Relaxed point defects in In4AsTe3 (I4/mmm)

Each is one defect in a periodic cell, named by the atoms that it adds and removes. Nearby atoms may have rearranged, and its site needn't be the most stable one. Unless it was free, the lattice is the bulk crystal's, which may come from another functional.

One In vacancy (As6In23Te18), relaxed in r2SCAN+rVV10:
47
Lattice="3.021 -9.063 -6.0881 3.021 9.063 -6.0881 12.0839 24.1679 0" pbc="T T T"
In 6.093 5.97 -9.358
In 11.961 18.144 -9.387
In 12.101 12.105 -9.349
Te 12.106 15.144 -9.156
Te 6.078 2.998 -9.145
Te 9.11 6.067 -9.128
Te 9.074 12.111 -9.125
Te 15.107 18.133 -9.14
Te 15.22 24.19 -9.134
In 9.064 9.078 -8.987
In 15.147 21.166 -8.885
In 5.963 -2.985 -6.104
As 3.057 -2.884 -6.079
In 3.066 -0.07 -6.094
As 3.03 3.01 -6.077
In 5.907 3.023 -6.108
In 3.032 5.93 -6.076
In 9.091 5.962 -6.101
Te 6.075 6.063 -6.097
In 5.803 9.055 -6.076
As 9.082 9.072 -6.11
In 11.905 9.08 -6.074
In 9.058 11.996 -6.098
Te 6.028 12.094 -6.087
Te 12.109 12.092 -6.091
As 9.043 15.097 -6.06
In 11.988 15.105 -6.069
In 9.076 18.041 -6.104
Te 12.129 18.161 -6.12
As 9.108 21.184 -6.095
In 11.994 21.171 -6.091
Te 12.132 24.212 -6.108
In 3.013 -6.394 -6.047
Te 6.08 0.044 -5.977
In 3.005 3.14 -3.232
In 9.223 15.127 -3.224
Te 5.984 9.092 -3.061
Te 12.133 21.17 -3.08
Te 3.037 0.041 -3.043
Te 3.038 6.131 -3.048
Te 9.094 12.109 -3.048
Te 9.099 18.148 -3.021
In 6.029 6.083 -2.803
In 6.044 12.084 -2.818
In 12.13 18.112 -2.818
In 12.098 24.175 -2.767
As 12.045 24.056 -0.085
